Relaxed structures: Fm-3m Pb(110) on Fm-3m Cu(110)

1 cell of Pb(110) on 2 of Cu(110), with [1-10] along [001]; the film is strained by +1.7% and +1.7% in the plane and −2.0% along its normal. The learned potential PET-MAD placed the film on the substrate, for up to three pairs of terminations. DFT then relaxed up to 6 Å on each side of the interface, with the rest of the substrate held and the rest of the film rigid, and the same atoms of each slab alone.

The interface (Cu20Pb7), relaxed in r2SCAN+rVV10:
27
Lattice="0 3.5694 0 -5.0479 0 0 0 0 35.84" pbc="T T F"
Cu -3.782 1.783 6.585
Cu -1.258 1.783 6.585
Cu -5.044 3.568 7.72
Cu -2.52 3.568 7.72
Cu -3.781 1.785 9.017
Cu -1.257 1.785 9.017
Cu -5.046 0 10.252
Cu -2.523 0 10.252
Cu -3.786 1.785 11.491
Cu -1.262 1.785 11.491
Cu -2.524 3.568 12.753
Cu -0.002 3.568 12.753
Cu -3.788 1.782 14
Cu -1.264 1.784 14.003
Cu -5.046 3.566 15.26
Cu -2.533 3.567 15.26
Cu -3.79 1.782 16.535
Cu -1.266 1.78 16.508
Cu -5.018 3.565 17.744
Cu -2.563 3.565 17.743
Pb -1.268 1.766 19.425
Pb -3.791 3.481 20.59
Pb -1.268 1.406 22.756
Pb -3.792 3.135 24.318
Pb -1.266 1.358 26.022
Pb -3.791 3.148 27.846
Pb -1.265 1.359 29.276

The strained slab of Fm-3m Pb(110) alone (Pb7), relaxed in r2SCAN+rVV10:
7
Lattice="0 3.5694 0 -5.0479 0 0 0 0 23.04" pbc="T T F"
Pb -1.262 1.301 6.644
Pb -3.787 3.075 8.028
Pb -1.266 1.274 9.845
Pb -3.794 3.044 11.536
Pb -1.267 1.267 13.24
Pb -3.792 3.057 15.064
Pb -1.266 1.268 16.494
